Relaxed structures from a DFT study of an O vacancy in amorphous In-Ga oxide (In:Ga = 1:2)

They can include metastable forms and reference structures, such as a clean host or a free molecule. Learned potentials proposed many of the starting structures, and made any amorphous part.

A periodic cell (Ga48In24O107, charge +2), relaxed in HSE06:
179
Lattice="12.9683 0 0 0 12.9683 0 0 0 12.9683" pbc="T T T"
O 8.294 1.954 0.119
O 11.018 10.247 0.107
O 6.473 12.576 0.053
In 8.835 6.021 0.199
In 10.73 3.284 0.509
O 10.38 7.304 0.541
O 3.496 11.305 0.57
Ga 4.399 2.603 0.747
Ga 4.735 12.637 0.651
In 3.409 5.901 0.834
Ga 1.313 11.74 0.785
O 9.295 12.062 0.824
Ga 7.98 0.333 0.968
O 12.157 5.004 0.954
O 5.303 8.934 1.013
O 1.049 9.931 1.074
Ga 0.81 4.112 1.246
O 12.466 12.326 1.186
Ga 7.34 3.439 1.293
Ga 7.233 9.112 1.343
O 1.679 0.444 1.448
Ga 12.747 1.197 1.385
O 9.089 4.288 1.405
O 5.99 2.167 1.585
Ga 11.742 6.697 1.611
O 10.919 1.654 1.716
O 7.705 7.163 1.654
Ga 11.055 11.225 1.708
O 2.926 7.598 2.019
O 3.242 2.62 2.161
O 4.741 5.327 2.32
O 0.488 2.69 2.384
O 1.905 5.139 2.351
O 4.513 0.041 2.477
O 6.543 10.811 2.469
Ga 4.371 8.552 2.574
O 8.658 9.347 2.598
O 0.039 7.416 2.653
O 7.931 0.523 2.832
Ga 2.825 0.928 2.759
Ga 0.473 9.352 2.83
O 11.669 9.822 2.94
O 7.058 4.223 2.981
O 10.432 6.282 3.034
Ga 8.898 7.621 3.148
Ga 1.71 6.824 3.324
O 10.336 11.921 3.318
In 8.327 11.337 3.363
Ga 5.138 11.467 3.425
Ga 6.103 5.857 3.507
O 1.267 10.986 3.541
In 10.21 1.036 3.569
In 6.085 1.399 3.635
In 3.498 4.16 3.621
In 9.009 4.623 3.571
O 4.008 10.064 3.667
O 5.527 7.726 3.756
O 12.387 0.977 4.204
Ga 0.271 2.599 4.194
O 1.563 8.502 4.191
O 9.904 2.975 4.261
O 7.92 6.381 4.282
O 2.388 0.505 4.481
O 4.389 2.428 4.643
O 2.495 5.716 4.743
Ga 11.214 6.572 4.744
Ga 2.372 10.043 4.8
O 5.77 12.531 4.764
O 9.961 7.984 4.925
In 10.89 10.012 4.871
In 0.565 12.39 4.885
O 12.415 4.021 4.981
O 5.121 5.168 4.994
O 1.866 3.109 5.109
O 7.056 2.295 5.244
O 8.915 10.613 5.241
O 12.904 6.475 5.331
O 9.528 0.5 5.55
In 5.362 8.586 5.625
Ga 3.002 1.672 5.82
Ga 0.978 4.837 5.812
O 10.085 5.488 5.781
In 5.564 3.447 6.101
In 10.719 3.475 6.123
Ga 8.687 6.795 6.071
O 3.416 9.153 6.077
O 12.383 9.164 6.112
O 1.51 11.082 6.234
Ga 3.66 5.962 6.266
O 11.844 11.729 6.27
Ga 8.179 1.432 6.367
O 7.449 8.191 6.473
O 6.109 10.34 6.532
Ga 0.477 7.702 6.625
Ga 7.905 9.983 6.576
Ga 10.825 0.199 6.789
In 5.432 12.264 6.847
O 11.784 1.788 6.885
O 1.87 6.354 7.039
O 4.859 7.126 7.045
O 4.421 1.14 7.089
O 1.742 1.045 7.206
O 9.09 2.78 7.218
O 3.865 4.333 7.165
O 7.669 5.726 7.249
Ga 0.005 10.507 7.363
O 7.326 0.219 7.48
O 0.641 3.936 7.526
Ga 2.973 9.686 7.749
Ga 0.361 2.137 7.806
O 3.653 11.412 7.852
O 1.247 8.982 8.029
O 6.12 3.213 8.105
O 12.493 6.891 8.146
O 9.595 7.68 8.128
O 8.784 10.531 8.107
In 6.568 7.169 8.247
Ga 2.331 12.614 8.345
In 8.019 4.08 8.366
O 10.014 0.109 8.483
Ga 4.615 4.495 8.834
In 1.113 5.488 8.836
Ga 10.793 6.508 8.838
Ga 9.99 9.335 8.843
O 11.778 9.717 8.771
Ga 8.244 12.212 8.782
O 10.175 4.803 8.906
O 0.798 11.648 8.866
In 5.01 1.518 9.109
O 3.993 8.985 9.178
O 6.196 11.704 9.216
O 12.842 1.419 9.456
O 5.912 5.637 9.535
Ga 0.005 8.37 9.503
Ga 5.417 10.081 9.641
O 3.083 5.433 9.699
O 6.724 8.705 9.691
O 3.318 0.331 9.787
Ga 11.123 0.684 9.833
O 4.331 3.18 10.072
O 8.352 3.275 10.239
O 1.19 7.131 10.307
O 0.093 4.322 10.393
Ga 10.104 3.827 10.451
O 11.497 7.176 10.476
In 3.252 7.463 10.458
Ga 0.13 11.435 10.61
O 6.339 1.159 10.703
O 9.549 9.276 10.676
O 8.319 12.184 10.659
O 11.405 12.149 10.839
O 10.92 2.227 10.877
Ga 12.917 2.543 11.033
O 0.145 9.607 11.069
Ga 6.486 12.261 11.132
In 2.807 3.956 11.248
Ga 7.833 8.564 11.187
O 1.764 2.206 11.271
O 5.282 10.692 11.393
Ga 2.588 0.6 11.455
Ga 7.388 2.433 11.533
In 5.954 5.571 11.607
O 7.735 6.762 11.579
In 12.72 5.789 11.801
O 1.367 12.193 11.841
In 9.601 11.209 11.944
O 10.386 4.771 11.974
In 11.145 8.535 12.048
O 2.871 8.924 11.962
O 4.359 6.716 12.059
O 6.974 4.057 12.508
Ga 1.148 8.907 12.539
O 7.813 9.647 12.633
O 3.962 1.066 12.674
O 1.643 4.981 12.695
Ga 4.268 9.857 12.724
O 4.243 4.124 12.759
O 12.705 2.554 12.917
O 12.928 7.548 12.886

A periodic cell (Ga48In24O107, charge +2), relaxed in r2SCAN:
179
Lattice="12.9683 0 0 0 12.9683 0 0 0 12.9683" pbc="T T T"
O 12.967 7.571 0.114
O 11.067 10.286 0.082
O 6.525 12.57 0.061
In 8.835 5.949 0.193
In 10.368 2.975 0.38
O 10.367 7.278 0.567
O 3.512 11.281 0.569
Ga 4.786 12.579 0.647
Ga 4.377 2.488 0.739
Ga 1.363 11.794 0.711
O 12.194 4.976 0.826
In 3.583 5.826 0.79
O 9.279 11.977 0.926
Ga 8.041 0.376 0.955
O 5.284 8.924 0.965
O 1.158 9.984 1.059
Ga 0.829 4.127 1.218
O 12.506 12.312 1.189
Ga 7.227 9.095 1.308
O 1.72 0.472 1.424
Ga 12.725 1.202 1.361
O 8.763 4.218 1.45
Ga 6.788 3.962 1.505
O 6.043 2.231 1.556
Ga 11.725 6.586 1.603
O 7.696 7.189 1.569
Ga 11.07 11.221 1.691
O 10.894 1.58 1.773
O 5.406 5.348 1.816
O 2.991 7.47 2.009
O 3.321 2.562 2.237
O 0.516 2.697 2.337
O 2.088 5.069 2.312
O 4.573 0.029 2.465
Ga 4.333 8.608 2.525
O 8.73 9.343 2.494
O 6.533 10.74 2.484
O 7.969 0.5 2.827
Ga 2.856 0.853 2.776
Ga 0.544 9.639 2.789
O 11.713 9.683 2.82
O 10.296 6.157 2.899
Ga 8.955 7.596 3.015
O 12.772 6.793 3.076
Ga 1.679 6.771 3.281
In 8.37 11.3 3.284
O 6.944 4.126 3.405
O 10.439 11.823 3.375
Ga 6.135 5.964 3.467
Ga 5.17 11.47 3.454
In 10.229 0.954 3.635
In 6.154 1.448 3.632
In 8.99 4.53 3.585
O 1.28 11.115 3.639
O 5.505 7.777 3.682
O 3.987 10.082 3.684
In 3.344 4.049 3.758
O 1.526 8.549 3.931
Ga 0.249 2.584 4.142
O 12.432 0.945 4.191
O 7.884 6.465 4.169
O 9.902 2.877 4.294
O 2.512 0.454 4.518
Ga 11.363 6.495 4.508
O 4.452 2.455 4.731
O 4.886 5.284 4.751
O 2.304 5.731 4.796
O 10.075 7.924 4.789
In 10.934 9.944 4.802
Ga 2.346 10.013 4.812
O 5.814 12.541 4.776
O 12.391 4.012 4.897
O 1.854 3.056 5.093
In 0.656 12.493 5.099
O 8.946 10.555 5.181
O 7.079 2.263 5.301
O 9.508 0.418 5.6
O 10.051 5.425 5.554
In 5.354 8.584 5.575
O 12.734 6.365 5.703
Ga 3.079 1.656 5.845
Ga 0.874 4.818 5.822
In 5.721 3.707 5.929
Ga 8.716 6.75 5.884
O 3.324 8.986 6.043
In 10.706 3.484 6.123
O 12.44 9.187 6.117
Ga 3.549 6.068 6.29
O 1.588 11.021 6.311
O 11.915 11.758 6.339
Ga 8.201 1.427 6.42
O 7.537 8.163 6.406
Ga 7.943 9.961 6.53
O 6.127 10.291 6.516
Ga 10.828 0.183 6.826
Ga 0.405 7.695 6.772
O 11.78 1.787 6.87
In 5.464 12.226 6.858
O 3.902 4.391 7.044
O 7.612 5.628 6.999
O 4.942 7.088 6.968
O 1.665 0.952 7.119
O 4.304 0.983 7.161
O 1.902 6.481 7.179
O 9.121 2.765 7.281
Ga 0.007 10.511 7.426
O 7.307 0.248 7.532
O 0.661 3.913 7.517
Ga 2.947 9.625 7.724
Ga 0.354 2.101 7.807
O 3.708 11.307 7.899
O 6.087 3.194 7.966
O 1.219 8.99 8.125
O 8.791 10.525 8.078
In 6.691 7.17 8.158
In 7.96 4.106 8.332
O 12.466 6.92 8.314
O 9.517 7.659 8.264
Ga 2.396 12.58 8.307
O 10.003 0.082 8.501
Ga 4.638 4.477 8.728
O 11.768 9.712 8.818
Ga 8.234 12.188 8.786
O 10.118 4.825 8.913
In 1.092 5.468 8.869
Ga 9.975 9.345 8.871
O 0.821 11.652 8.878
Ga 10.751 6.523 8.973
In 5.082 1.511 9.065
O 4.003 8.918 9.134
O 6.21 11.681 9.177
O 6.03 5.576 9.387
O 12.843 1.407 9.466
O 3.108 5.411 9.638
Ga 0.018 8.372 9.591
Ga 5.4 10.065 9.58
O 6.73 8.694 9.653
O 3.332 0.352 9.75
Ga 11.105 0.673 9.846
O 4.386 3.193 10.018
O 8.235 3.306 10.215
Ga 10.001 3.813 10.433
O 0.08 4.312 10.406
O 1.191 7.107 10.423
In 3.279 7.423 10.428
O 11.484 7.116 10.625
Ga 0.12 11.433 10.607
O 6.326 1.136 10.716
O 9.562 9.285 10.705
O 8.311 12.147 10.657
O 10.863 2.235 10.822
O 11.403 12.149 10.863
Ga 12.887 2.533 11.045
O 0.154 9.597 11.118
Ga 6.484 12.248 11.124
In 2.837 3.933 11.202
Ga 7.839 8.549 11.157
O 1.753 2.204 11.316
O 5.26 10.704 11.342
Ga 2.605 0.602 11.41
In 6.06 5.519 11.467
O 7.805 6.739 11.506
Ga 7.384 2.41 11.575
In 12.814 5.812 11.846
O 1.392 12.188 11.801
O 10.192 4.636 12.042
O 4.436 6.626 11.962
O 2.896 8.874 11.958
In 9.556 11.186 11.977
In 11.141 8.529 12.12
O 6.915 3.997 12.519
O 3.988 0.988 12.649
Ga 1.183 8.881 12.563
O 7.776 9.666 12.591
O 1.698 4.978 12.682
Ga 4.277 9.852 12.675
O 8.588 1.722 12.789
O 4.201 4.003 12.766
O 12.55 2.453 12.879

A periodic cell (Ga48In24O107, charge +2), relaxed in HSE06:
179
Lattice="12.9683 0 0 0 12.9683 0 0 0 12.9683" pbc="T T T"
O 6.504 12.574 0.045
O 0.022 7.604 0.105
O 11.062 10.288 0.073
In 8.864 5.953 0.213
In 10.319 2.922 0.343
O 3.519 11.283 0.539
O 10.396 7.276 0.566
Ga 4.771 12.586 0.639
Ga 1.33 11.818 0.699
Ga 4.348 2.481 0.785
O 12.236 5.006 0.787
In 3.619 5.835 0.807
Ga 8.021 0.352 0.947
O 9.286 11.989 0.88
O 5.305 8.931 0.983
O 1.156 10.009 1.041
Ga 0.857 4.189 1.247
O 12.487 12.332 1.179
Ga 12.698 1.224 1.333
Ga 7.255 9.085 1.302
O 1.702 0.473 1.439
O 8.73 4.217 1.433
Ga 6.771 3.959 1.504
O 6.013 2.235 1.596
Ga 11.736 6.573 1.606
O 7.73 7.195 1.561
Ga 11.058 11.235 1.674
O 10.876 1.599 1.779
O 5.433 5.366 1.82
O 3.018 7.459 2.031
O 3.304 2.542 2.286
O 0.492 2.726 2.297
O 2.119 5.077 2.341
O 4.557 0.008 2.461
Ga 4.363 8.592 2.539
O 8.734 9.334 2.509
O 6.55 10.731 2.514
O 7.947 0.473 2.815
Ga 2.846 0.825 2.79
Ga 0.561 9.655 2.771
O 11.733 9.717 2.83
O 10.299 6.135 2.89
Ga 8.958 7.583 3.021
O 12.782 6.764 3.081
Ga 1.692 6.774 3.299
In 8.376 11.283 3.302
O 10.413 11.832 3.344
O 6.948 4.119 3.406
Ga 6.128 5.929 3.499
Ga 5.174 11.464 3.456
In 10.222 0.949 3.621
In 6.149 1.431 3.642
In 8.981 4.519 3.558
O 1.31 11.116 3.616
O 5.499 7.746 3.714
O 4.002 10.069 3.683
In 3.326 4.028 3.793
O 1.523 8.556 3.919
Ga 0.242 2.585 4.107
O 12.428 0.95 4.177
O 7.887 6.451 4.168
O 9.874 2.868 4.273
O 2.478 0.45 4.529
Ga 11.365 6.455 4.507
O 4.422 2.43 4.759
O 4.876 5.232 4.763
O 2.296 5.726 4.824
O 10.083 7.892 4.774
In 10.937 9.893 4.791
Ga 2.355 10.011 4.808
O 5.77 12.549 4.784
O 12.376 4.004 4.877
O 1.828 3.049 5.084
In 0.63 12.468 5.052
O 8.98 10.536 5.185
O 7.048 2.248 5.313
O 10.048 5.403 5.541
O 9.518 0.43 5.589
In 5.357 8.591 5.58
O 12.732 6.354 5.714
Ga 0.853 4.798 5.81
Ga 3.06 1.626 5.861
Ga 8.717 6.731 5.878
In 5.669 3.656 5.959
O 3.342 9.011 6.049
In 10.689 3.459 6.085
O 12.428 9.181 6.122
Ga 3.536 6.069 6.314
O 1.567 11.022 6.274
O 11.929 11.771 6.33
Ga 8.195 1.412 6.408
O 7.552 8.156 6.413
Ga 7.963 9.948 6.528
O 6.153 10.298 6.472
Ga 10.838 0.188 6.814
Ga 0.397 7.692 6.78
O 11.783 1.799 6.861
O 4.953 7.087 6.947
In 5.466 12.216 6.87
O 7.649 5.647 7.041
O 3.892 4.405 7.077
O 1.691 0.988 7.156
O 4.325 0.982 7.177
O 1.915 6.528 7.205
O 9.113 2.76 7.257
Ga 0.016 10.521 7.411
O 7.322 0.216 7.512
O 0.67 3.931 7.511
Ga 2.956 9.629 7.733
Ga 0.353 2.121 7.8
O 3.684 11.323 7.879
O 6.08 3.213 7.982
In 6.688 7.162 8.149
O 1.223 9.016 8.117
O 8.804 10.516 8.075
In 7.971 4.089 8.313
O 12.481 6.928 8.33
O 9.557 7.673 8.274
Ga 2.393 12.593 8.322
O 10.012 0.082 8.484
Ga 4.632 4.493 8.755
O 11.786 9.726 8.816
Ga 8.247 12.176 8.773
O 10.106 4.846 8.938
In 1.105 5.481 8.864
Ga 9.998 9.351 8.874
O 0.821 11.67 8.869
Ga 10.767 6.531 8.993
In 5.045 1.529 9.08
O 4.013 8.916 9.143
O 6.212 11.645 9.164
O 5.999 5.612 9.398
O 12.835 1.439 9.458
Ga 0.039 8.395 9.585
Ga 5.431 10.031 9.599
O 3.094 5.41 9.663
O 6.75 8.663 9.658
O 3.317 0.366 9.767
Ga 11.104 0.69 9.828
O 4.384 3.207 10.038
O 8.197 3.337 10.214
Ga 9.966 3.831 10.442
O 0.101 4.345 10.413
O 1.215 7.136 10.416
In 3.298 7.417 10.442
O 11.509 7.126 10.64
Ga 0.12 11.45 10.593
O 8.308 12.13 10.641
O 6.318 1.12 10.687
O 9.583 9.287 10.708
O 10.831 2.254 10.77
O 11.404 12.164 10.841
Ga 12.872 2.562 11.03
O 0.181 9.62 11.106
Ga 6.486 12.238 11.107
In 2.847 3.945 11.231
Ga 7.87 8.539 11.155
O 1.739 2.235 11.329
O 5.288 10.682 11.345
Ga 2.586 0.632 11.422
In 6.103 5.538 11.46
O 7.835 6.734 11.527
Ga 7.35 2.409 11.558
In 12.88 5.854 11.841
O 1.377 12.216 11.798
O 4.452 6.593 11.959
O 2.926 8.854 11.977
In 9.574 11.192 11.952
O 10.147 4.602 12.069
In 11.163 8.531 12.131
O 6.842 3.965 12.511
Ga 1.204 8.908 12.546
O 7.792 9.649 12.586
O 3.966 1.003 12.667
O 1.723 5.01 12.701
Ga 4.299 9.85 12.684
O 8.544 1.712 12.779
O 12.462 2.4 12.829
O 4.154 3.99 12.825

A periodic cell (Ga48In24O107, charge +2), relaxed in r2SCAN:
179
Lattice="12.9683 0 0 0 12.9683 0 0 0 12.9683" pbc="T T T"
O 11.066 10.257 0.09
O 6.549 12.61 0.065
In 8.868 5.991 0.169
In 10.418 3.046 0.388
O 10.396 7.302 0.545
O 3.543 11.241 0.636
Ga 4.395 2.491 0.69
Ga 4.806 12.553 0.655
In 3.577 5.827 0.783
Ga 1.305 11.728 0.805
Ga 8.081 0.409 0.94
O 12.183 5.005 0.929
O 9.293 11.993 0.92
O 5.348 8.905 0.959
O 1.09 9.906 1.07
Ga 0.825 4.13 1.221
O 12.472 12.326 1.204
Ga 7.275 9.11 1.308
O 1.703 0.439 1.438
Ga 12.723 1.213 1.382
O 8.858 4.284 1.427
O 6.052 2.261 1.526
Ga 6.803 3.988 1.489
Ga 11.779 6.683 1.592
O 7.76 7.191 1.617
Ga 11.073 11.198 1.718
O 10.897 1.629 1.782
O 5.394 5.342 1.845
O 3.084 7.483 2.017
O 3.317 2.572 2.176
O 2.091 5.082 2.296
O 0.528 2.703 2.36
O 6.548 10.787 2.436
O 4.587 0.055 2.465
Ga 4.425 8.601 2.536
O 8.729 9.375 2.534
O 0.109 7.36 2.634
O 7.991 0.558 2.81
Ga 2.863 0.872 2.754
Ga 0.494 9.329 2.814
O 11.677 9.743 2.891
O 10.467 6.27 3.016
Ga 8.97 7.645 3.089
Ga 1.785 6.806 3.271
In 8.357 11.354 3.289
O 7.017 4.131 3.353
Ga 5.189 11.488 3.434
O 10.412 11.883 3.379
Ga 6.176 5.934 3.503
O 1.254 10.989 3.542
In 10.209 1.018 3.631
In 6.164 1.462 3.601
In 9.048 4.58 3.552
In 3.379 4.034 3.711
O 5.565 7.754 3.718
O 4.054 10.075 3.689
O 1.652 8.502 4.105
O 12.405 0.979 4.198
Ga 0.245 2.611 4.171
O 7.96 6.427 4.224
O 9.935 2.96 4.33
O 2.465 0.45 4.486
O 4.432 2.413 4.682
O 2.402 5.699 4.735
Ga 11.222 6.59 4.729
O 4.957 5.217 4.786
Ga 2.38 10.053 4.791
In 10.9 10.057 4.837
O 5.862 12.546 4.753
O 9.985 8.013 4.896
In 0.595 12.413 4.915
O 12.407 4.04 4.962
O 1.868 3.071 5.088
O 8.893 10.62 5.197
O 7.073 2.267 5.292
O 12.891 6.5 5.356
O 9.514 0.472 5.589
In 5.348 8.62 5.587
Ga 3.038 1.638 5.834
Ga 0.931 4.863 5.812
O 10.093 5.513 5.783
In 5.652 3.591 5.994
Ga 8.687 6.808 6.017
O 3.383 9.111 6.072
O 12.423 9.198 6.074
In 10.72 3.513 6.192
Ga 3.598 6.013 6.239
O 1.549 11.088 6.25
O 11.865 11.743 6.279
Ga 8.193 1.438 6.424
O 7.455 8.202 6.431
Ga 7.905 9.998 6.543
Ga 0.47 7.727 6.637
O 6.097 10.332 6.566
Ga 10.833 0.198 6.807
In 5.45 12.269 6.83
O 11.782 1.795 6.897
O 4.881 7.107 6.969
O 4.363 1.061 7.122
O 3.89 4.36 7.063
O 7.587 5.686 7.095
O 1.865 6.385 7.052
O 1.712 1.016 7.171
O 9.097 2.78 7.289
Ga 0.014 10.52 7.37
O 7.317 0.238 7.523
O 0.629 3.935 7.51
Ga 2.973 9.674 7.748
Ga 0.365 2.125 7.817
O 3.681 11.377 7.888
O 6.088 3.191 8.031
O 1.244 8.985 8.041
O 12.477 6.904 8.14
O 9.541 7.669 8.127
O 8.777 10.533 8.085
In 6.586 7.191 8.193
Ga 2.352 12.605 8.329
In 7.954 4.121 8.353
O 10.015 0.084 8.488
Ga 4.609 4.465 8.759
In 1.093 5.487 8.841
Ga 10.776 6.52 8.829
Ga 9.98 9.337 8.819
O 11.771 9.706 8.752
Ga 8.244 12.202 8.793
O 10.174 4.807 8.85
O 0.801 11.646 8.863
In 5.051 1.485 9.098
O 4.018 8.958 9.152
O 6.198 11.734 9.225
O 5.974 5.586 9.428
O 12.866 1.393 9.471
Ga 0.006 8.364 9.505
O 3.1 5.423 9.635
Ga 5.408 10.106 9.62
O 6.725 8.719 9.665
O 3.308 0.333 9.783
Ga 11.12 0.672 9.833
O 4.288 3.157 10
O 8.284 3.384 10.248
O 1.189 7.118 10.304
Ga 10.07 3.841 10.402
O 0.125 4.282 10.394
In 3.264 7.438 10.423
O 11.484 7.132 10.483
Ga 0.132 11.433 10.612
O 6.358 1.185 10.725
O 9.57 9.28 10.654
O 8.334 12.166 10.664
O 10.884 2.241 10.81
O 11.413 12.154 10.861
Ga 12.899 2.507 11.056
Ga 7.853 8.569 11.148
O 0.15 9.595 11.053
Ga 6.509 12.287 11.142
In 2.776 3.932 11.198
O 1.745 2.167 11.385
O 5.28 10.716 11.386
Ga 2.588 0.559 11.458
In 6.038 5.549 11.502
O 7.799 6.759 11.51
Ga 7.426 2.449 11.577
In 12.694 5.742 11.826
O 2.892 8.891 11.947
O 1.388 12.137 11.853
O 10.343 4.713 11.986
O 4.421 6.667 11.977
In 11.154 8.53 12.036
In 9.588 11.196 11.979
O 6.964 4.049 12.532
Ga 1.164 8.89 12.519
O 7.836 9.667 12.593
O 4.002 0.959 12.653
O 4.215 4.021 12.72
O 1.658 4.981 12.673
Ga 4.287 9.831 12.698
O 8.627 1.778 12.797
O 12.557 2.498 12.901
O 12.939 7.545 12.878

A periodic cell (Ga48In24O107, charge +2), relaxed in HSE06:
179
Lattice="12.9683 0 0 0 12.9683 0 0 0 12.9683" pbc="T T T"
O 6.526 12.608 0.048
O 11.065 10.268 0.081
In 8.9 5.997 0.19
In 10.355 2.984 0.345
O 10.426 7.307 0.544
O 3.559 11.239 0.603
Ga 4.791 12.561 0.648
Ga 4.369 2.48 0.75
In 3.626 5.831 0.8
Ga 1.259 11.76 0.79
Ga 8.053 0.382 0.937
O 12.233 5.053 0.868
O 9.294 12.001 0.886
O 5.374 8.914 0.972
O 1.095 9.941 1.064
Ga 0.851 4.186 1.236
O 12.446 12.355 1.193
Ga 7.305 9.102 1.299
Ga 12.696 1.243 1.36
O 8.809 4.278 1.419
O 1.682 0.441 1.462
Ga 6.793 3.983 1.487
O 6.027 2.262 1.576
Ga 11.796 6.684 1.592
O 7.801 7.205 1.606
Ga 11.064 11.209 1.708
O 10.876 1.651 1.784
O 5.449 5.375 1.825
O 3.12 7.474 2.029
O 3.301 2.547 2.238
O 0.501 2.741 2.328
O 2.127 5.091 2.309
O 4.574 0.035 2.463
Ga 4.454 8.601 2.546
O 8.738 9.373 2.541
O 6.564 10.781 2.472
O 0.128 7.363 2.628
O 7.97 0.532 2.805
Ga 2.856 0.837 2.774
Ga 0.51 9.339 2.806
O 11.698 9.772 2.899
O 10.476 6.248 3.005
Ga 8.979 7.639 3.089
Ga 1.807 6.816 3.27
In 8.364 11.338 3.305
O 7.006 4.128 3.363
Ga 5.195 11.486 3.443
O 10.394 11.889 3.357
In 9.027 4.568 3.527
Ga 6.166 5.913 3.518
O 1.264 10.986 3.547
In 10.204 1.011 3.616
In 6.159 1.449 3.62
O 5.566 7.738 3.74
O 4.065 10.069 3.691
In 3.346 4.009 3.754
Ga 0.242 2.613 4.144
O 1.662 8.507 4.094
O 12.411 0.979 4.176
O 7.962 6.417 4.21
O 9.919 2.954 4.296
O 2.449 0.437 4.504
O 4.415 2.4 4.722
Ga 11.21 6.552 4.725
O 4.931 5.188 4.778
O 2.379 5.694 4.753
In 10.913 10.024 4.832
Ga 2.384 10.053 4.796
O 5.816 12.56 4.768
O 12.399 4.032 4.95
O 9.991 7.986 4.879
In 0.582 12.401 4.895
O 1.848 3.056 5.084
O 8.927 10.601 5.2
O 7.054 2.259 5.304
O 12.866 6.492 5.383
O 9.522 0.485 5.578
In 5.349 8.626 5.586
Ga 3.031 1.615 5.848
Ga 0.907 4.863 5.813
O 10.076 5.485 5.767
In 5.631 3.58 6
Ga 8.676 6.783 5.997
In 10.706 3.483 6.144
O 3.397 9.131 6.079
O 12.418 9.196 6.085
O 1.539 11.09 6.237
Ga 3.58 6.014 6.252
O 11.872 11.746 6.266
Ga 8.188 1.427 6.418
O 7.47 8.191 6.435
Ga 7.928 9.981 6.54
O 6.126 10.335 6.514
Ga 0.448 7.721 6.66
Ga 10.838 0.196 6.795
O 11.785 1.796 6.878
O 4.89 7.104 6.942
In 5.458 12.253 6.851
O 3.891 4.375 7.081
O 7.599 5.687 7.109
O 1.859 6.401 7.065
O 1.726 1.04 7.198
O 4.361 1.034 7.153
O 9.098 2.778 7.266
Ga 0.024 10.529 7.363
O 7.329 0.217 7.512
O 0.633 3.947 7.506
Ga 0.358 2.138 7.807
Ga 2.978 9.67 7.759
O 3.672 11.375 7.893
O 6.082 3.209 8.024
O 1.247 8.995 8.042
O 9.572 7.679 8.15
O 8.794 10.523 8.078
O 12.483 6.906 8.17
In 6.585 7.183 8.175
In 7.964 4.105 8.329
Ga 2.362 12.616 8.338
O 10.022 0.085 8.474
Ga 4.612 4.48 8.771
In 1.098 5.487 8.841
Ga 10.002 9.342 8.826
O 11.789 9.715 8.755
Ga 8.254 12.187 8.781
O 10.135 4.837 8.892
Ga 10.782 6.528 8.868
O 0.804 11.668 8.856
In 5.024 1.507 9.105
O 4.027 8.939 9.157
O 6.212 11.684 9.202
O 5.951 5.622 9.428
O 12.844 1.434 9.463
Ga 0.025 8.381 9.511
Ga 5.433 10.065 9.626
O 3.084 5.409 9.651
O 6.744 8.684 9.665
O 3.299 0.353 9.797
Ga 11.111 0.691 9.821
O 4.334 3.184 10.032
O 8.236 3.384 10.233
O 1.211 7.13 10.304
Ga 10.017 3.854 10.42
O 0.099 4.324 10.399
In 3.283 7.421 10.438
O 11.511 7.149 10.508
Ga 0.131 11.454 10.596
O 8.332 12.148 10.649
O 6.342 1.153 10.696
O 9.591 9.282 10.66
O 10.847 2.257 10.779
O 11.411 12.168 10.839
Ga 12.879 2.547 11.042
O 0.186 9.623 11.043
Ga 7.882 8.558 11.143
Ga 6.509 12.265 11.121
In 2.815 3.935 11.227
O 1.733 2.205 11.365
O 5.308 10.692 11.377
Ga 2.57 0.594 11.464
In 6.091 5.559 11.485
O 7.827 6.756 11.533
Ga 7.384 2.435 11.557
In 12.809 5.811 11.817
O 1.37 12.172 11.851
O 10.246 4.665 12.03
O 4.44 6.615 11.964
O 2.929 8.866 11.965
In 9.599 11.203 11.961
In 11.176 8.54 12.051
O 6.887 4.001 12.517
Ga 1.195 8.935 12.51
O 7.849 9.655 12.585
O 3.972 0.976 12.677
O 1.693 4.999 12.677
Ga 4.317 9.829 12.701
O 8.576 1.757 12.787
O 4.17 3.998 12.794
O 12.489 2.459 12.861
O 0.003 7.599 12.874
